Relaxed surfaces of Lu2Si2O7 (Fd-3m)

Miller indices refer to the conventional cell with roughly a = 9.5 Å. A slab's termination, or an adsorbate's site, needn't be the most stable one. Unless it was free, the lattice is the bulk crystal's, which may come from another functional.

A (110) slab (16 Lu, 56 O and 16 Si atoms), relaxed in r2SCAN:
88
Lattice="6.7374 0 0 0 9.5281 0 0 0 28.7148" pbc="T T F"
O 0.352 7.866 7.376
O 3.017 7.866 7.376
Lu 5.053 6.63 7.652
Si 1.684 6.922 7.931
O 0.382 5.599 8.098
O 2.987 5.599 8.098
O 1.684 0.959 9.03
O 5.053 5.097 9.228
O 5.053 7.936 9.22
Lu 0.005 9.291 9.151
Lu 3.364 9.291 9.151
O 5.053 1.218 9.259
O 1.684 4.017 9.507
Si 0.082 4.698 9.513
Si 3.286 4.698 9.513
O 1.684 7.553 9.495
O 3.751 3.297 10.414
O 6.355 3.297 10.414
Lu 1.684 2.178 10.725
Si 5.053 2.073 10.803
O 0.309 5.803 10.777
O 3.06 5.803 10.777
Si 1.684 7.024 11.15
Lu 5.053 7.133 11.136
O 3.702 1.02 11.34
O 6.404 1.02 11.34
O 0.359 8.182 11.414
O 3.01 8.182 11.414
O 1.684 3.371 12.526
O 5.053 2.917 12.61
O 1.684 0.487 12.704
Lu 3.379 4.564 12.748
Lu 6.727 4.564 12.748
O 5.053 5.802 12.728
O 1.684 6.327 12.749
O 5.053 8.727 12.69
Si 0.004 9.398 12.664
Si 3.365 9.398 12.664
O 3.736 1.036 13.967
O 6.37 1.036 13.967
O 0.352 8.179 14.028
O 3.017 8.179 14.028
Lu 1.684 2.169 14.235
Si 5.053 2.242 14.292
Si 1.684 7.006 14.423
Lu 5.053 6.933 14.479
O 3.721 3.415 14.686
O 6.385 3.415 14.686
O 0.368 5.8 14.748
O 3.001 5.8 14.748
O 1.684 1.038 15.986
O 5.053 1.563 15.966
O 1.684 3.963 16.025
O 5.053 5.251 16.011
Lu 0.011 9.328 15.967
Lu 3.358 9.328 15.967
Si 3.373 4.634 16.051
Si 6.733 4.634 16.051
O 1.684 7.681 16.105
O 5.053 8.135 16.189
O 3.728 3.418 17.3
O 6.378 3.418 17.3
O 0.334 5.784 17.375
O 3.035 5.784 17.375
Si 5.053 2.26 17.565
Lu 1.684 2.369 17.579
O 3.678 1.039 17.938
O 6.428 1.039 17.938
Si 1.684 6.837 17.911
Lu 5.053 6.942 17.99
O 0.382 8.061 18.301
O 2.987 8.061 18.301
O 5.053 2.789 19.219
O 5.053 8.781 19.208
Si 3.451 9.462 19.201
Si 6.655 9.462 19.201
O 1.684 0.333 19.487
O 1.684 3.172 19.495
O 1.684 5.982 19.456
Lu 3.373 4.527 19.564
Lu 6.733 4.527 19.564
O 5.053 5.723 19.685
O 3.75 0.835 20.617
O 6.356 0.835 20.617
Si 5.053 2.158 20.784
Lu 1.684 1.866 21.062
O 3.72 3.102 21.339
O 6.386 3.102 21.339

A (110) slab (24 Lu, 84 O and 24 Si atoms), relaxed in r2SCAN with the first 40 atoms held:
132
Lattice="6.7374 0 0 0 9.5281 0 0 0 35.4521" pbc="T T F"
O 3.734 3.573 14.723
O 6.372 3.573 14.723
O 0.365 5.955 14.723
O 3.003 5.955 14.723
Lu 0 0 16.042
Lu 3.369 0 16.042
O 1.684 1.191 16.042
O 5.053 1.708 16.042
O 1.684 4.09 16.042
Si 0 4.764 16.042
Si 3.369 4.764 16.042
O 5.053 5.439 16.042
O 1.684 7.821 16.042
O 5.053 8.337 16.042
O 3.734 3.573 17.361
O 6.372 3.573 17.361
O 0.365 5.955 17.361
O 3.003 5.955 17.361
Lu 1.684 2.382 17.726
Si 5.053 2.382 17.726
Si 1.684 7.146 17.726
Lu 5.053 7.146 17.726
O 3.734 1.191 18.091
O 6.372 1.191 18.091
O 0.365 8.337 18.091
O 3.003 8.337 18.091
Si 0 0 19.41
Si 3.369 0 19.41
O 1.684 0.674 19.41
O 5.053 3.057 19.41
O 1.684 3.573 19.41
Lu 0 4.764 19.41
Lu 3.369 4.764 19.41
O 5.053 5.955 19.41
O 1.684 6.472 19.41
O 5.053 8.854 19.41
O 3.734 1.191 20.73
O 6.372 1.191 20.73
O 0.365 8.337 20.73
O 3.003 8.337 20.73
O 0.351 8.024 7.373
O 3.018 8.024 7.373
Lu 5.053 6.786 7.646
Si 1.684 7.083 7.927
O 0.384 5.757 8.099
O 2.985 5.757 8.099
O 1.684 1.127 9.048
O 5.053 5.252 9.225
O 5.053 8.102 9.204
Lu 0.007 9.456 9.155
Lu 3.362 9.456 9.155
O 5.053 1.385 9.283
O 1.684 4.168 9.516
Si 0.085 4.859 9.518
Si 3.284 4.859 9.518
O 1.684 7.722 9.489
O 3.75 3.471 10.449
O 6.356 3.471 10.449
Si 5.053 2.235 10.833
Lu 1.684 2.33 10.757
O 0.311 5.972 10.771
O 3.057 5.972 10.771
Si 1.684 7.193 11.141
Lu 5.053 7.301 11.114
O 3.703 1.189 11.365
O 6.403 1.189 11.365
O 0.359 8.355 11.407
O 3.01 8.355 11.407
O 5.053 3.075 12.643
O 1.684 3.517 12.564
Si 0.013 0.037 12.686
Si 3.355 0.037 12.686
O 1.684 0.662 12.717
Lu 3.385 4.702 12.737
Lu 6.721 4.702 12.737
O 5.053 5.943 12.68
O 1.684 6.492 12.731
O 5.053 8.884 12.698
O 3.735 1.207 13.997
O 6.371 1.207 13.997
O 0.356 8.348 14.017
O 3.012 8.348 14.017
Lu 1.684 2.346 14.3
Si 5.053 2.384 14.343
Lu 5.053 7.131 14.376
Si 1.684 7.164 14.38
Lu 1.684 2.367 21.076
Si 5.053 2.4 21.072
Si 1.684 7.148 21.109
Lu 5.053 7.11 21.153
O 3.725 3.584 21.435
O 6.381 3.584 21.435
O 0.366 5.971 21.455
O 3.002 5.971 21.455
O 5.053 1.728 22.722
O 5.053 5.426 22.735
Lu 0.017 9.466 22.716
Lu 3.352 9.466 22.716
O 1.684 1.179 22.772
O 1.684 4.12 22.754
Si 3.382 4.801 22.767
Si 6.724 4.801 22.767
O 1.684 7.839 22.809
O 5.053 8.281 22.888
O 3.727 3.591 24.045
O 6.379 3.591 24.045
O 0.334 5.953 24.088
O 3.034 5.953 24.088
Si 5.053 2.429 24.311
Lu 1.684 2.536 24.338
Si 1.684 6.999 24.619
O 3.68 1.208 24.682
O 6.426 1.208 24.682
Lu 5.053 7.094 24.695
O 0.382 8.235 25.003
O 2.987 8.235 25.003
Si 3.454 0.095 25.934
Si 6.652 0.095 25.934
O 5.053 8.932 25.936
O 5.053 2.958 25.963
O 1.684 0.488 26.227
O 1.684 3.338 26.248
O 1.684 6.149 26.169
Lu 3.375 4.692 26.297
Lu 6.731 4.692 26.297
O 5.053 5.891 26.404
O 3.752 0.993 27.353
O 6.354 0.993 27.353
Si 5.053 2.319 27.525
Lu 1.684 2.022 27.806
O 3.72 3.26 28.079
O 6.386 3.26 28.079
